Relaxed structures: Fddd TiGe2(010) on P3121 AlPO4(0001)

2 cells of TiGe2(010) on 2 of AlPO4(0001), with [100] along [2-1-10]; the film is strained by −2.5% and −3.0% in the plane and +1.6% along its normal. The learned potential PET-MAD placed the film on the substrate, for up to three pairs of terminations. DFT then relaxed up to 6 Å on each side of the interface, with the rest of the substrate held and the rest of the film rigid, and the same atoms of each slab alone.

The interface (12 Al, 24 Ge, 48 O, 12 P and 12 Ti atoms), relaxed in r2SCAN+rVV10:
108
Lattice="-2.446 4.2365 0 -7.3379 -4.2365 0 0 0 48" pbc="T T F"
O -7.253 0.199 6.881
O -1.966 0.262 7.139
O -3.708 -1.406 8.233
P -7.622 -0.267 8.204
Al -0.705 0.899 8.223
O -8.403 -1.627 8.263
P -2.92 -0.179 8.294
O -6.313 -3.398 8.832
O -3.616 1.078 8.84
O -6.567 -0.412 9.328
O -1.594 -0.312 9.372
Al -6.031 -1.939 10.014
Al -3.649 2.307 10.059
O -4.549 -1.753 10.848
O -2.12 2.515 10.856
O -7.143 -2.449 11.288
O -4.676 1.803 11.36
P -6.07 1.966 11.94
P -1.183 1.973 11.927
O -6.548 0.618 12.462
O -1.656 0.618 12.462
O -8.492 -1.275 13.096
O -3.6 -1.275 13.096
Al -7.527 0 13.765
Al -2.635 0 13.765
O -6.046 -2.962 14.434
O -3.6 1.275 14.434
O -6.548 -0.618 15.067
O -1.656 -0.618 15.067
P -6.019 -1.952 15.579
P -3.573 2.284 15.579
O -4.599 -1.743 16.09
O -2.153 2.494 16.09
O -6.88 -2.48 16.723
O -4.434 1.756 16.723
Al -6.021 1.955 17.392
Al -1.129 1.955 17.392
O -6.642 0.482 18.061
O -1.75 0.481 18.061
O -8.421 -1.125 18.695
O -3.529 -1.125 18.695
P -7.529 0 19.206
P -2.638 0 19.206
O -5.975 -3.111 19.718
O -3.529 1.125 19.718
O -6.642 -0.482 20.351
O -1.75 -0.481 20.351
Al -6.021 -1.955 21.02
Al -3.575 2.282 21.02
O -4.434 -1.756 21.689
O -1.988 2.48 21.689
O -7.045 -2.494 22.323
O -4.599 1.743 22.323
P -8.466 -2.272 22.842
P -6.022 1.939 22.835
O -6.559 0.6 23.34
O -1.661 0.629 23.359
O -8.513 -1.254 23.984
O -3.583 -1.298 23.991
Al -2.573 -0.063 24.665
Al -7.57 0.046 24.657
O -6.035 -2.843 25.271
O -3.617 1.105 25.432
O -1.451 -0.694 25.864
O -6.672 -0.562 26.016
P -5.99 -1.858 26.445
P -3.479 2.207 26.483
O -4.528 -1.504 26.79
O -2.099 2.223 27.111
O -4.516 1.916 27.633
O -6.687 -2.467 27.652
Al -3.497 -1.367 28.202
Ge -1.914 0.954 28.724
Ge -6.795 0.589 29.236
Ti -6.781 -3.161 29.473
Ti -4.29 0.99 29.661
Ge -2.904 3.093 30.254
Ge -5.379 -1.217 30.401
Ge -2.924 -1.11 30.992
Ge -7.869 -1.115 31.057
Ti -1.795 1.024 31.884
Ti -6.66 1.012 31.97
Ge -6.686 -3.247 32.54
Ge -4.217 0.99 32.545
Ge -5.441 -1.127 33.312
Ge -3.002 3.113 33.274
Ti -7.893 -1.128 33.959
Ti -2.994 -1.135 33.956
Ge -6.673 0.991 34.742
Ge -1.781 0.991 34.742
Ge -6.675 -3.245 35.476
Ge -4.229 0.991 35.476
Ti -5.451 -1.126 36.206
Ti -3.005 3.111 36.206
Ge -7.898 -1.131 36.943
Ge -3.006 -1.131 36.943
Ge -6.674 0.987 37.625
Ge -1.782 0.987 37.625
Ti -6.673 -3.247 38.3
Ti -4.227 0.989 38.3
Ge -5.445 -1.13 39.215
Ge -2.999 3.107 39.215
Ge -7.89 -1.141 39.852
Ge -2.998 -1.141 39.852
Ti -6.679 0.986 40.396
Ti -1.787 0.986 40.396
Ge -6.684 -3.281 41.167
Ge -4.238 0.955 41.167

The strained slab of Fddd TiGe2(010) alone (24 Ge and 12 Ti atoms), relaxed in r2SCAN+rVV10:
36
Lattice="-2.446 4.2365 0 -7.3379 -4.2365 0 0 0 25.6" pbc="T T F"
Ge -6.603 1.034 6.732
Ge -1.712 1.033 6.731
Ti -6.605 -3.204 7.498
Ti -4.158 1.032 7.498
Ge -5.389 -1.082 7.977
Ge -2.942 3.155 7.976
Ge -7.833 -1.089 8.674
Ge -2.941 -1.09 8.674
Ti -6.608 1.03 9.595
Ti -1.715 1.03 9.594
Ge -6.608 -3.206 10.259
Ge -4.161 1.03 10.259
Ge -5.385 -1.087 10.978
Ge -2.939 3.149 10.978
Ti -7.831 -1.086 11.653
Ti -2.939 -1.087 11.653
Ge -6.607 1.031 12.433
Ge -1.716 1.031 12.433
Ge -6.609 -3.206 13.166
Ge -4.163 1.03 13.166
Ti -5.386 -1.087 13.897
Ti -2.94 3.15 13.897
Ge -7.833 -1.092 14.634
Ge -2.941 -1.092 14.634
Ge -6.609 1.026 15.315
Ge -1.717 1.026 15.315
Ti -6.607 -3.208 15.991
Ti -4.161 1.029 15.991
Ge -5.38 -1.09 16.905
Ge -2.934 3.146 16.905
Ge -7.825 -1.101 17.543
Ge -2.933 -1.101 17.543
Ti -6.614 1.025 18.087
Ti -1.722 1.025 18.087
Ge -6.618 -3.242 18.858
Ge -4.173 0.995 18.858
